Relaxed structures from a DFT study of the aqueous equilibrium [Cu(C4H5O6)(H2O)5]⁺ ⇌ [Cu(C4H4O6)(H2O)3] + 2 H2O + H⁺; ligand, in any protonation state: L-tartrate

They can include metastable forms and fragments. Learned potentials proposed many of the starting structures.

A dissolved species (4 C, 1 Cu, 15 H and 11 O atoms, charge +1, doublet), relaxed in B3LYP-D4 in a continuum of water:
31
pbc="F F F"
Cu -0.191 1.634 0.145
O -1.871 -2.021 0.755
C -1.029 -2.227 -0.254
O -1.342 -1.945 -1.395
C 0.33 -2.823 0.126
O 0.529 -2.76 1.523
C 1.489 -2.176 -0.662
O 1.635 -2.784 -1.924
C 1.311 -0.658 -0.79
O 0.732 -0.105 0.207
O 1.725 -0.088 -1.814
H 0.296 -3.889 -0.149
H 2.396 -2.334 -0.048
O 1.077 2.364 1.965
O 1.113 2.416 -1.207
O -1.655 0.915 1.403
O -1.146 3.425 0.195
O -1.53 0.929 -1.655
H -1.444 -2.312 1.59
H 0.766 -1.846 1.762
H 1.919 -2.091 -2.547
H 1.423 1.634 2.503
H 0.609 2.935 2.594
H 1.504 1.587 -1.602
H 1.847 2.879 -0.771
H -1.88 -0.013 1.198
H -1.365 0.909 2.331
H -1.106 3.895 -0.655
H -2.092 3.344 0.406
H -2.441 1.249 -1.574
H -1.606 -0.044 -1.659

A dissolved species (4 C, 1 Cu, 13 H and 10 O atoms, charge +1, doublet), relaxed in B3LYP-D4 in a continuum of water:
28
pbc="F F F"
Cu -1.843 -0.015 -0.656
O 2.312 1.761 -1.18
C 2.066 0.487 -0.927
O 1.757 -0.279 -1.826
C 2.265 0.022 0.523
O 1.789 -1.291 0.71
C 1.554 0.932 1.552
O 1.946 2.291 1.371
C 0.03 0.835 1.362
O -0.354 0.971 0.148
O -0.707 0.605 2.335
H 3.349 0.085 0.723
H 1.81 0.588 2.562
O -2.932 0.159 1.012
O -3.452 -0.739 -1.626
O -0.922 0.236 -2.433
O -0.811 -1.994 -0.227
H 2.372 2.265 -0.325
H 2.407 -1.923 0.311
H 2.719 2.476 1.929
H -3.409 -0.652 1.256
H -2.236 0.312 1.719
H -3.249 -1.388 -2.322
H -4.109 -1.167 -1.051
H -1.261 -0.314 -3.158
H 0.04 0.035 -2.367
H 0.096 -1.798 0.098
H -1.23 -2.5 0.485

A dissolved species (4 C, 1 Cu, 11 H and 9 O atoms, charge +1, doublet), relaxed in B3LYP-D4 in a continuum of water:
25
pbc="F F F"
Cu 0.96 -1.344 -0.575
O -0.316 3.151 0.951
C 0.222 1.954 1.11
O 1.416 1.824 1.318
C -0.758 0.779 1.036
O -0.122 -0.466 1.182
C -1.57 0.785 -0.279
O -2.433 1.905 -0.228
C -0.739 0.836 -1.581
O 0.226 0.009 -1.744
O -1.074 1.671 -2.429
H -1.49 0.932 1.848
H -2.144 -0.159 -0.3
O -0.441 -2.65 -1.215
O 2.586 -0.214 -0.144
O 1.912 -2.867 0.298
H -0.688 -3.34 -0.576
H 2.544 -2.588 0.982
H 2.963 0.214 -0.932
H -1.272 -2.209 -1.462
H -2.444 2.275 -1.135
H 0.291 -0.54 2.058
H 1.353 -3.548 0.71
H 2.28 0.524 0.437
H -1.261 3.066 0.669

A dissolved species (4 C, 1 Cu, 15 H and 11 O atoms, charge +1, doublet), relaxed in B3LYP-D4 in a continuum of water:
31
pbc="F F F"
Cu -1.334 1.059 -0.144
O 2.579 0.539 -0.849
C 2.411 -0.185 0.25
O 2.342 0.334 1.349
C 2.301 -1.693 0.033
O 2.218 -1.934 -1.359
C 1.101 -2.302 0.8
O 1.507 -2.728 2.082
C -0.098 -1.348 0.899
O -0.283 -0.603 -0.118
O -0.787 -1.37 1.936
H 3.215 -2.143 0.455
H 0.765 -3.163 0.192
O 0.001 1.976 1.559
O -0.005 1.863 -1.496
O -2.626 0.417 1.295
O -2.37 2.804 -0.238
O -2.668 0.2 -1.861
H 2.596 -0.082 -1.614
H 2.849 -2.625 -1.612
H 0.76 -2.562 2.685
H 0.878 1.546 1.551
H 0.182 2.916 1.409
H -0.199 1.573 -2.403
H 0.901 1.547 -1.314
H -3.417 0.002 0.912
H -2.101 -0.324 1.71
H -2.231 3.299 -1.064
H -3.332 2.69 -0.158
H -2.913 0.83 -2.557
H -2.243 -0.535 -2.331

A dissolved species (4 C, 1 Cu, 15 H and 11 O atoms, charge +1, doublet), relaxed in B3LYP-D4 in a continuum of water:
31
pbc="F F F"
Cu -1.119 -0.247 1.379
O -0.004 -0.476 -0.214
C 1.263 -0.622 -0.289
O 2.054 -0.676 0.669
C 1.778 -0.688 -1.73
O 3.042 -1.306 -1.75
C 1.871 0.728 -2.376
O 2.206 0.615 -3.739
C 0.575 1.528 -2.21
O -0.368 1.408 -2.961
O 0.516 2.392 -1.192
H 1.043 -1.266 -2.316
H 2.698 1.266 -1.891
O 0.465 0.09 2.603
O -2.44 0.001 2.906
O -1.386 2.035 0.97
O -2.725 -0.702 0.169
O -1.019 -2.556 1.906
H 3.313 -1.422 -2.675
H 1.465 0.211 -4.221
H -2.507 -0.575 -0.77
H 1.348 2.44 -0.687
H 1.23 -0.236 2.044
H 0.443 -0.468 3.397
H -2.168 0.693 3.533
H -2.534 -0.807 3.439
H -2.296 2.26 0.721
H -0.853 2.241 0.179
H -3.506 -0.148 0.332
H -0.502 -2.743 2.705
H -1.881 -2.97 2.069

A dissolved species (4 C, 1 Cu, 11 H and 9 O atoms, charge +1, doublet), relaxed in B3LYP-D4 in a continuum of water:
25
pbc="F F F"
Cu -0.868 -0.183 1.007
O -0.368 -1.469 -2.696
C -0.281 -1.165 -1.501
O -1.274 -1.044 -0.696
C 1.107 -0.827 -0.94
O 1.004 -0.804 0.483
C 1.603 0.521 -1.515
O 1.966 0.413 -2.869
C 0.61 1.673 -1.289
O -0.082 1.777 -0.291
O 0.57 2.583 -2.245
H 1.825 -1.599 -1.25
H 2.511 0.803 -0.954
O -0.338 0.848 2.646
O -2.756 0.546 1.147
O -1.267 -2.018 2.29
H 1.786 -0.407 0.905
H 1.285 -0.099 -3.346
H 1.155 2.309 -2.983
H 0.256 1.592 2.444
H 0.132 0.31 3.306
H -3.086 0.622 2.058
H -3.41 0.005 0.672
H -0.466 -2.546 2.439
H -1.613 -1.838 3.179

A dissolved species (4 C, 1 Cu, 9 H and 8 O atoms, charge +1, doublet), relaxed in B3LYP-D4 in a continuum of water:
22
pbc="F F F"
Cu -1.351 0.504 -0.626
O 0.259 0.802 -1.667
C 1.318 0.158 -1.314
O 2.448 0.385 -1.752
C 1.133 -0.926 -0.231
O -0.204 -1.415 -0.204
C 1.439 -0.379 1.18
O 2.807 -0.218 1.448
C 0.66 0.893 1.536
O -0.437 1.192 1.06
O 1.194 1.668 2.44
H 1.844 -1.74 -0.422
H 1.061 -1.137 1.888
O -2.418 0.362 -2.32
O -3.037 0.421 0.424
H -0.327 -2.064 -0.916
H 3.232 0.311 0.751
H 2.078 1.328 2.698
H -1.876 0.113 -3.088
H -3.165 -0.261 -2.303
H -3.74 -0.149 0.066
H -2.918 0.151 1.351

A dissolved species (4 C, 1 Cu, 11 H and 9 O atoms, charge +1, doublet), relaxed in B3LYP-D4 in a continuum of water:
25
pbc="F F F"
Cu 1.207 0.436 -0.339
O 0.328 1.049 -1.987
C -0.958 1.004 -1.925
O -1.719 1.147 -2.882
C -1.535 0.708 -0.521
O -0.536 1.186 0.392
C -1.742 -0.816 -0.38
O -0.502 -1.417 -0.676
C -2.26 -1.158 1.02
O -1.289 -1.499 1.865
O -3.433 -1.087 1.321
H -2.482 1.24 -0.368
H -2.53 -1.112 -1.091
O 1.638 -0.587 1.348
O 2.754 -0.399 -1.332
O 2.391 2.257 0.209
H 2.01 -0.042 2.062
H 3.288 2.078 0.531
H 2.57 -0.538 -2.277
H -0.772 1.062 1.328
H -0.57 -2.384 -0.667
H 0.806 -0.961 1.701
H 3.014 -1.269 -0.983
H -1.659 -1.692 2.749
H 1.98 2.797 0.903

A dissolved species with 12 outer waters (4 C, 1 Cu, 39 H and 23 O atoms, charge +1, doublet), relaxed in B3LYP-D4 in a continuum of water:
67
pbc="F F F"
Cu 0.305 0.833 -0.323
O -1.171 -2.953 0.082
C -0.271 -3.072 -0.873
O -0.559 -2.762 -2.022
C 1.127 -3.604 -0.533
O 1.391 -3.637 0.845
C 2.218 -2.844 -1.324
O 2.424 -3.426 -2.593
C 1.902 -1.347 -1.442
O 1.268 -0.871 -0.447
O 2.28 -0.726 -2.453
H 1.143 -4.648 -0.887
H 3.138 -2.919 -0.714
O 1.649 1.21 1.597
O 1.598 1.741 -1.612
O -1.084 -0.103 0.916
O -0.702 2.564 -0.211
O -1.106 0.063 -2.119
H -0.927 -3.278 1.002
H 1.603 -2.751 1.228
H 2.661 -2.703 -3.201
H 1.935 0.315 1.885
H 1.132 1.589 2.349
H 1.997 0.966 -2.083
H 2.326 2.152 -1.074
H -1.342 -0.946 0.499
H -0.782 -0.369 1.825
H -0.784 2.987 -1.113
H -1.636 2.404 0.108
H -2.06 0.301 -2.032
H -1.067 -0.911 -2.167
O 0.168 4.469 1.611
H -0.081 3.834 0.9
H 1.091 4.703 1.425
O -0.282 1.559 -4.233
H 0.678 1.473 -4.331
H -0.524 0.918 -3.518
O -3.7 0.954 -1.873
H -4.45 0.4 -2.138
H -3.78 1.798 -2.392
O 0.095 2.451 3.471
H 0.525 2.684 4.308
H 0.111 3.279 2.93
O 0.831 -5.517 2.734
H 1.191 -4.944 2.017
H 1.476 -5.459 3.455
O 3.393 2.691 0.162
H 2.837 2.225 0.837
H 3.304 3.635 0.361
O 2.1 -1.441 2.4
H 2.779 -1.698 3.042
H 1.259 -1.364 2.913
O -0.422 -1.154 3.31
H -0.771 -2.075 3.21
H -0.755 -0.814 4.153
O -3.684 3.329 -3.17
H -4.211 3.999 -2.709
H -2.743 3.567 -2.986
O -1.147 -3.674 2.625
H -0.505 -4.4 2.835
H -2.03 -4.025 2.819
O -1.001 3.631 -2.651
H -0.528 4.456 -2.835
H -0.649 2.956 -3.293
O -3.112 1.793 0.685
H -3.473 1.49 -0.181
H -2.598 1.018 0.993

A dissolved species with 12 outer waters (4 C, 1 Cu, 35 H and 21 O atoms, charge +1, doublet), relaxed in B3LYP-D4 in a continuum of water:
61
pbc="F F F"
Cu -0.133 -0.145 0.233
O 0.278 -2.101 -3.201
C 0.388 -1.372 -2.194
O -0.302 -1.518 -1.135
C 1.437 -0.255 -2.193
O 1.166 0.634 -1.129
C 1.571 0.473 -3.559
O 1.862 -0.449 -4.586
C 0.354 1.338 -3.914
O 0.022 2.313 -3.266
O -0.312 0.983 -5.003
H 2.407 -0.757 -2.028
H 2.413 1.177 -3.468
O 0.322 1.219 1.596
O -2.185 0.556 -0.136
O -0.509 -1.484 1.751
H 2.051 1.004 -0.752
H 1.372 -1.278 -4.376
H 0.151 0.23 -5.43
H 0.227 2.172 1.288
H -0.233 1.11 2.408
H -2.699 0.543 0.708
H -2.647 -0.118 -0.703
H 0.317 -2.041 1.856
H -1.296 -2.051 1.558
O 2.674 4.124 -0.069
H 1.727 4.045 0.2
H 3.086 4.681 0.608
O -3.008 -2.417 1.26
H -3.427 -3.159 1.722
H -3.355 -1.6 1.691
O 0.059 3.67 0.675
H -0.33 4.306 1.295
H -0.626 3.527 -0.042
O -3.527 0.135 2.22
H -2.85 0.309 2.914
H -4.344 0.565 2.514
O 2.849 0.166 2.166
H 3.236 0.421 3.018
H 1.974 0.612 2.129
O 1.91 -2.497 1.957
H 2.335 -1.618 2.075
H 2.132 -3.011 2.767
O -1.741 3.047 -1.189
H -1.984 2.157 -0.836
H -1.206 2.848 -1.982
O -2.366 -2.965 -3.336
H -2.686 -2.74 -4.223
H -1.411 -2.72 -3.34
O -1.203 0.343 3.649
H -0.921 -0.51 3.244
H -0.956 0.305 4.585
O -3.567 -1.451 -1.335
H -3.442 -1.977 -0.517
H -3.134 -1.974 -2.05
O 3.372 1.503 -0.216
H 3.383 1.103 0.682
H 3.207 2.472 -0.088
O 2.468 -4.037 4.201
H 2.243 -3.597 5.036
H 3.41 -4.253 4.289
